Relaxed structures: I4/mmm Ca4Sb2O(001) on P4/ncc Sr3SiO5(101)

4 cells of Ca4Sb2O(001) on 1 of Sr3SiO5(101), with [1-10] along [010]; the film is strained by +4.3% and −3.2% in the plane and +0.0% along its normal. The learned potential PET-MAD placed the film on the substrate, for up to three pairs of terminations. DFT then relaxed up to 6 Å on each side of the interface, with the rest of the substrate held and the rest of the film rigid, and the same atoms of each slab alone.

The interface (48 Ca, 82 O, 24 Sb, 14 Si and 42 Sr atoms), relaxed in r2SCAN+rVV10:
210
Lattice="6.9025 0 0 0 12.8065 0 0 0 56" pbc="T T F"
O 0.039 10.204 6.603
O 4.913 7.38 6.687
O 1.435 1.945 6.795
Sr 4.877 10.963 7.087
Sr 1.24 4.508 7.333
O 2.392 6.673 7.348
O 6.032 0.419 7.38
Sr 0.262 8.153 7.456
O 6.032 3.084 7.595
Si 3.61 7.797 7.559
O 3.035 9.324 7.569
Si 0.074 1.722 7.667
Sr 3.732 1.694 7.803
Sr 1.332 11.625 7.761
Sr 4.837 5.219 8.067
O 3.433 12.399 8.77
O 2.819 3.827 9.013
O 0.006 5.536 9.124
O 4.115 7.47 9.103
O 0.599 1.483 9.213
O 5.654 10.284 9.404
Sr 2.15 6.468 10.128
O 0.731 8.526 10.07
Sr 5.641 12.787 10.124
O 4.463 2.217 10.342
Sr 3.366 9.832 10.285
O 0.984 11.162 10.416
Si 3.455 3.498 10.5
Si 6.835 9.906 10.454
Sr 6.849 3.432 10.599
Sr 2.138 0.495 10.863
O 4.251 4.858 10.904
Sr 5.6 7.003 10.902
O 2.375 3.058 11.648
O 3.451 7.875 11.803
O 6.178 9.651 11.944
O 4.176 12.027 11.965
O 0 0.997 12.107
O 1.076 5.813 12.261
Sr 4.731 1.924 13.033
O 6.178 3.948 13.038
Sr 1.28 8.327 13.033
O 2.375 10.541 13.334
Si 0 5.366 13.408
Sr 3.451 5.429 13.368
Sr 0 11.706 13.449
Si 3.451 11.769 13.408
O 5.826 6.595 13.482
O 2.726 0.381 13.778
Sr 1.28 2.405 13.784
Sr 4.731 8.808 13.784
O 4.527 11.322 14.555
O 3.451 3.332 14.71
O 0.725 5.108 14.851
O 2.726 7.484 14.873
O 0 9.26 15.014
O 5.826 1.27 15.168
Sr 5.623 3.784 15.94
Sr 2.172 10.187 15.94
O 0.725 12.211 15.945
O 4.527 5.997 16.241
Si 0 0.823 16.315
Sr 3.451 0.886 16.275
Si 3.451 7.226 16.315
O 1.076 2.051 16.39
Sr 0 7.163 16.356
Sr 2.172 4.265 16.691
O 4.176 8.644 16.686
Sr 5.623 10.668 16.691
O 2.375 6.779 17.462
O 3.451 11.595 17.617
O 6.178 0.565 17.758
O 4.176 2.941 17.78
O 0 4.717 17.921
O 1.076 9.534 18.076
Sr 4.731 5.644 18.847
Sr 1.28 12.048 18.847
O 6.178 7.668 18.852
O 2.375 1.454 19.148
Si 3.451 2.683 19.222
Si 0 9.086 19.222
Sr 3.451 9.15 19.182
Sr 0 2.62 19.263
O 5.826 10.315 19.297
O 2.726 4.101 19.593
Sr 1.28 6.125 19.598
Sr 4.731 12.528 19.598
O 4.527 2.236 20.369
O 3.451 7.052 20.524
O 0.725 8.828 20.665
O 2.726 11.204 20.687
O 6.89 0.22 20.759
O 5.837 4.996 21.187
O 0.817 3.188 21.619
Sr 2.139 1.103 21.72
Sr 5.596 7.503 21.858
Sr 3.421 4.574 22.019
Si 0.108 4.514 22.224
O 4.408 9.699 22.204
Sr 6.832 10.909 22.155
Si 3.398 10.992 22.162
O 1.137 5.785 22.369
Sr 5.638 1.611 22.463
Sr 2.225 8.075 22.49
O 4.194 12.395 22.46
O 2.223 10.716 23.248
O 0.747 0.766 23.608
O 3.401 2.563 23.608
O 4.298 6.206 23.613
O 6.547 4.103 23.757
O 6.899 8.474 23.754
O 6.288 11.46 24.549
Si 6.891 0.107 24.899
Sr 0.404 6.421 24.916
O 2.668 7.763 24.912
Sr 4.826 9.443 24.928
Sr 3.448 0.006 24.997
Sr 1.449 2.803 24.959
Si 3.748 6.555 25.123
O 5.721 1.203 25.325
Sr 4.807 3.515 25.349
Sr 1.288 9.888 25.442
O 2.986 5.196 25.732
O 5.081 7.061 25.962
O 1.087 0.206 26.072
O 3.323 10.809 26.074
Ca 6.554 1.03 27.705
Ca 2.812 4.753 28.057
Ca 5.881 7.584 28.092
Sb 6.45 4.413 28.194
Ca 3.046 11.007 28.157
Sb 3.067 1.507 28.27
Sb 6.326 10.783 28.418
Sb 2.689 7.796 28.505
Ca 1.206 2.889 30.607
Ca 4.683 2.937 30.583
O 2.864 4.54 30.65
Ca 1.068 6.119 30.667
O 6.224 7.674 30.691
Ca 1.086 9.317 30.666
Ca 4.545 9.336 30.728
O 2.883 10.978 30.744
Ca 1.157 12.522 30.695
Ca 4.648 12.567 30.674
O 6.373 1.314 30.794
Ca 4.498 6.136 30.761
Sb 2.859 1.325 32.902
Sb 6.31 4.526 32.902
Sb 2.859 7.728 32.902
Sb 6.31 10.93 32.902
Ca 6.309 1.324 33.33
Ca 2.858 4.525 33.33
Ca 6.309 7.727 33.33
Ca 2.858 10.928 33.33
Ca 2.857 1.324 36.084
Ca 6.309 4.526 36.084
Ca 2.857 7.727 36.084
Ca 6.309 10.929 36.084
Sb 6.307 1.325 36.512
Sb 2.856 4.526 36.512
Sb 6.307 7.728 36.512
Sb 2.856 10.93 36.512
O 2.858 1.326 38.771
Ca 1.131 2.925 38.771
Ca 4.584 2.925 38.771
O 6.309 4.527 38.771
Ca 1.133 6.127 38.771
Ca 4.582 6.127 38.771
O 2.858 7.729 38.771
Ca 1.131 9.328 38.771
Ca 4.584 9.329 38.771
O 6.309 10.931 38.771
Ca 1.133 12.53 38.771
Ca 4.582 12.53 38.771
Sb 6.31 1.325 41.029
Sb 2.859 4.526 41.029
Sb 6.31 7.728 41.029
Sb 2.859 10.93 41.029
Ca 2.858 1.324 41.457
Ca 6.309 4.525 41.457
Ca 2.858 7.727 41.457
Ca 6.309 10.928 41.457
Ca 6.309 1.324 44.211
Ca 2.857 4.526 44.211
Ca 6.309 7.727 44.211
Ca 2.857 10.929 44.211
Sb 2.856 1.325 44.639
Sb 6.307 4.526 44.639
Sb 2.856 7.728 44.639
Sb 6.307 10.93 44.639
Ca 1.133 2.924 46.901
Ca 4.584 2.924 46.901
Ca 1.133 6.126 46.901
Ca 4.585 6.126 46.901
Ca 1.133 9.328 46.901
Ca 4.584 9.327 46.901
Ca 1.133 12.529 46.901
Ca 4.585 12.529 46.901
O 6.31 1.324 46.964
O 2.859 4.526 46.964
O 6.31 7.727 46.964
O 2.859 10.929 46.964
Sb 2.855 1.325 49.185
Sb 6.307 4.526 49.185
Sb 2.855 7.728 49.185
Sb 6.307 10.93 49.185
Ca 6.312 1.324 49.422
Ca 2.861 4.525 49.422
Ca 6.312 7.727 49.422
Ca 2.861 10.929 49.422

The strained slab of I4/mmm Ca4Sb2O(001) alone (48 Ca, 12 O and 24 Sb atoms), relaxed in r2SCAN+rVV10:
84
Lattice="6.9025 0 0 0 12.8065 0 0 0 34.56" pbc="T T F"
Ca 6.319 1.323 6.625
Ca 2.865 4.525 6.626
Ca 6.318 7.726 6.626
Ca 2.865 10.925 6.625
Sb 2.861 1.323 6.861
Sb 6.312 4.526 6.861
Sb 2.861 7.728 6.862
Sb 6.312 10.927 6.862
O 6.315 1.323 9.081
Ca 1.138 2.924 9.146
Ca 4.588 2.922 9.145
O 2.864 4.524 9.081
Ca 1.138 6.125 9.148
Ca 4.59 6.125 9.147
O 6.315 7.726 9.084
Ca 1.139 9.326 9.148
Ca 4.589 9.326 9.148
O 2.865 10.927 9.084
Ca 1.138 12.527 9.147
Ca 4.59 12.526 9.146
Sb 2.862 1.323 11.415
Sb 6.314 4.525 11.415
Sb 2.862 7.727 11.415
Sb 6.314 10.928 11.415
Ca 6.312 1.322 11.843
Ca 2.861 4.524 11.843
Ca 6.312 7.725 11.843
Ca 2.861 10.927 11.843
Ca 2.861 1.323 14.597
Ca 6.312 4.524 14.597
Ca 2.861 7.726 14.597
Ca 6.312 10.928 14.597
Sb 6.311 1.323 15.025
Sb 2.86 4.525 15.025
Sb 6.311 7.726 15.025
Sb 2.86 10.928 15.025
O 2.861 1.324 17.284
Ca 1.135 2.924 17.284
Ca 4.588 2.924 17.284
O 6.313 4.526 17.284
Ca 1.137 6.126 17.284
Ca 4.586 6.125 17.284
O 2.861 7.728 17.284
Ca 1.135 9.327 17.284
Ca 4.588 9.327 17.284
O 6.313 10.929 17.284
Ca 1.137 12.529 17.284
Ca 4.586 12.528 17.284
Sb 6.314 1.323 19.542
Sb 2.862 4.525 19.542
Sb 6.314 7.727 19.542
Sb 2.862 10.928 19.542
Ca 2.861 1.322 19.97
Ca 6.312 4.524 19.97
Ca 2.861 7.725 19.97
Ca 6.312 10.927 19.97
Ca 6.312 1.323 22.724
Ca 2.861 4.524 22.724
Ca 6.312 7.726 22.724
Ca 2.861 10.928 22.724
Sb 2.86 1.323 23.152
Sb 6.311 4.525 23.152
Sb 2.86 7.726 23.152
Sb 6.311 10.928 23.152
Ca 1.137 2.923 25.414
Ca 4.587 2.923 25.414
Ca 1.136 6.124 25.414
Ca 4.588 6.125 25.414
Ca 1.137 9.326 25.414
Ca 4.587 9.326 25.414
Ca 1.136 12.527 25.414
Ca 4.588 12.528 25.414
O 6.313 1.323 25.476
O 2.862 4.524 25.476
O 6.313 7.726 25.476
O 2.862 10.928 25.476
Sb 2.859 1.323 27.698
Sb 6.31 4.525 27.698
Sb 2.859 7.727 27.698
Sb 6.31 10.928 27.698
Ca 6.316 1.322 27.935
Ca 2.865 4.524 27.935
Ca 6.316 7.726 27.935
Ca 2.865 10.927 27.935

The interface (48 Ca, 82 O, 24 Sb, 14 Si and 42 Sr atoms), relaxed in r2SCAN+rVV10:
210
Lattice="6.9025 0 0 0 12.8065 0 0 0 57.6" pbc="T T F"
O 3.534 3.871 7.258
O 4.79 8.494 7.498
O 1.488 1.2 7.629
Sr 1.462 4.569 7.784
O 2.409 6.963 8.089
Sr 4.686 11.008 8.131
O 5.939 0.323 8.249
Sr 3.76 1.854 8.327
Si 3.482 8.158 8.421
Si 0.165 1.524 8.493
O 6.424 3.02 8.474
O 2.616 9.567 8.627
Sr 4.738 5.146 8.665
Sr 0.108 8.036 8.688
Sr 1.379 11.719 8.898
O 6.867 5.875 9.73
O 3.454 12.253 9.735
O 4.155 7.676 9.853
O 2.54 3.96 9.983
O 5.985 10.261 10.049
O 0.629 1.247 10.063
Sr 2.205 6.45 10.916
Sr 5.593 0.062 10.969
O 4.439 2.294 11.048
O 0.827 8.516 11.054
Sr 0.039 3.459 11.182
Si 3.406 3.544 11.3
Si 0.044 9.915 11.346
Sr 3.406 9.89 11.281
O 1.066 11.172 11.431
O 4.243 4.891 11.703
Sr 5.581 6.952 11.708
Sr 2.171 0.564 11.761
O 2.375 3.058 12.472
O 3.451 7.875 12.627
O 6.178 9.651 12.768
O 4.176 12.027 12.79
O 0 0.997 12.931
O 1.076 5.813 13.086
Sr 4.731 1.924 13.857
O 6.178 3.948 13.863
Sr 1.28 8.327 13.857
Si 0 5.366 14.233
Sr 3.451 5.429 14.192
O 2.375 10.541 14.159
Si 3.451 11.769 14.233
O 5.826 6.595 14.307
Sr 0 11.706 14.273
O 2.726 0.381 14.603
Sr 1.28 2.405 14.608
Sr 4.731 8.808 14.608
O 4.527 11.322 15.38
O 3.451 3.332 15.534
O 0.725 5.108 15.675
O 2.726 7.484 15.697
O 0 9.26 15.838
O 5.826 1.27 15.993
Sr 5.623 3.784 16.764
Sr 2.172 10.187 16.764
O 0.725 12.211 16.77
Si 0 0.823 17.14
Sr 3.451 0.886 17.099
O 4.527 5.997 17.066
Si 3.451 7.226 17.14
O 1.076 2.051 17.214
Sr 0 7.163 17.18
Sr 2.172 4.265 17.515
O 4.176 8.644 17.51
Sr 5.623 10.668 17.515
O 2.375 6.779 18.287
O 3.451 11.595 18.442
O 6.178 0.565 18.582
O 4.176 2.941 18.604
O 0 4.717 18.745
O 1.076 9.534 18.9
Sr 4.731 5.644 19.671
O 6.178 7.668 19.677
Sr 1.28 12.048 19.671
O 2.375 1.454 19.973
Si 3.451 2.683 20.047
Si 0 9.086 20.047
Sr 3.451 9.15 20.006
Sr 0 2.62 20.087
O 5.826 10.315 20.121
O 2.726 4.101 20.417
Sr 1.28 6.125 20.422
Sr 4.731 12.528 20.422
O 4.527 2.236 21.194
O 3.451 7.052 21.349
O 0.725 8.828 21.489
O 2.726 11.204 21.511
O 0.025 0.184 21.652
O 5.992 4.995 21.704
Sr 5.649 7.513 22.487
Sr 2.134 1.06 22.623
O 0.885 3.147 22.599
Si 0.039 4.501 22.941
O 4.445 9.677 22.891
Si 3.457 10.97 22.949
Sr 3.558 4.567 23.008
Sr 6.809 10.898 23.003
O 1.06 5.749 23.243
Sr 2.219 8.001 23.244
O 4.238 12.371 23.207
Sr 5.658 1.562 23.365
O 6.01 4.095 24.213
O 4.245 6.689 24.167
O 2.436 10.679 24.21
O 6.809 8.595 24.477
O 3.513 2.162 24.559
O 0.686 0.684 24.815
O 5.956 11.41 25.363
Sr 4.757 9.278 25.455
Sr 1.442 2.998 25.558
O 3.02 5.02 25.75
Si 3.622 6.52 25.672
O 2.493 7.707 25.718
Sr 0.247 6.364 25.765
Sr 3.414 12.76 25.751
Si 6.791 12.667 26.023
Sr 1.167 9.666 26.147
Sr 4.948 3.534 26.363
O 5.678 0.908 26.676
O 4.822 6.966 26.69
O 0.211 4.353 26.947
O 1.078 11.969 26.918
Ca 1.054 4.549 28.879
Ca 4.659 7.504 28.877
Ca 5.043 1.198 28.985
Sb 4.596 10.833 29.062
Ca 1.224 11.211 29.076
Sb 1.142 7.795 29.199
Sb 1.41 1.458 29.371
Sb 4.62 4.428 29.501
Ca 2.929 9.309 31.511
Ca 6.363 9.327 31.506
O 1.232 10.96 31.522
O 4.765 1.273 31.628
Ca 2.977 2.934 31.638
Ca 2.921 6.115 31.606
Ca 6.387 6.131 31.628
O 4.655 7.73 31.589
Ca 3.03 12.545 31.581
Ca 6.447 2.949 31.65
Ca 6.472 12.553 31.685
O 1.215 4.561 31.784
Sb 1.242 1.33 33.837
Sb 4.694 4.532 33.837
Sb 1.242 7.734 33.837
Sb 4.694 10.935 33.837
Ca 4.692 1.329 34.265
Ca 1.241 4.53 34.265
Ca 4.692 7.732 34.265
Ca 1.241 10.934 34.265
Ca 1.241 1.33 37.019
Ca 4.692 4.531 37.019
Ca 1.241 7.733 37.019
Ca 4.692 10.934 37.019
Sb 4.691 1.33 37.447
Sb 1.24 4.532 37.447
Sb 4.691 7.733 37.447
Sb 1.24 10.935 37.447
O 1.241 1.331 39.706
Ca 2.968 2.931 39.706
Ca 6.417 2.93 39.706
O 4.693 4.533 39.706
Ca 2.966 6.132 39.706
Ca 6.419 6.133 39.706
O 1.241 7.734 39.706
Ca 2.968 9.334 39.706
Ca 6.417 9.334 39.706
O 4.693 10.936 39.706
Ca 2.966 12.535 39.706
Ca 6.419 12.536 39.706
Sb 4.694 1.33 41.965
Sb 1.242 4.532 41.965
Sb 4.694 7.734 41.965
Sb 1.242 10.935 41.965
Ca 1.241 1.329 42.392
Ca 4.692 4.53 42.392
Ca 1.241 7.732 42.392
Ca 4.692 10.934 42.392
Ca 4.692 1.33 45.146
Ca 1.241 4.531 45.146
Ca 4.692 7.733 45.146
Ca 1.241 10.934 45.146
Sb 1.24 1.33 45.574
Sb 4.691 4.532 45.574
Sb 1.24 7.733 45.574
Sb 4.691 10.935 45.574
Ca 2.967 2.929 47.837
Ca 6.419 2.93 47.837
Ca 2.968 6.131 47.837
Ca 6.419 6.131 47.837
Ca 2.967 9.333 47.837
Ca 6.419 9.333 47.837
Ca 2.968 12.535 47.837
Ca 6.419 12.534 47.837
O 4.693 1.33 47.899
O 1.242 4.531 47.899
O 4.693 7.733 47.899
O 1.242 10.934 47.899
Sb 1.239 1.33 50.12
Sb 4.69 4.532 50.12
Sb 1.239 7.733 50.12
Sb 4.69 10.935 50.12
Ca 4.696 1.329 50.357
Ca 1.245 4.531 50.357
Ca 4.696 7.732 50.357
Ca 1.245 10.934 50.357
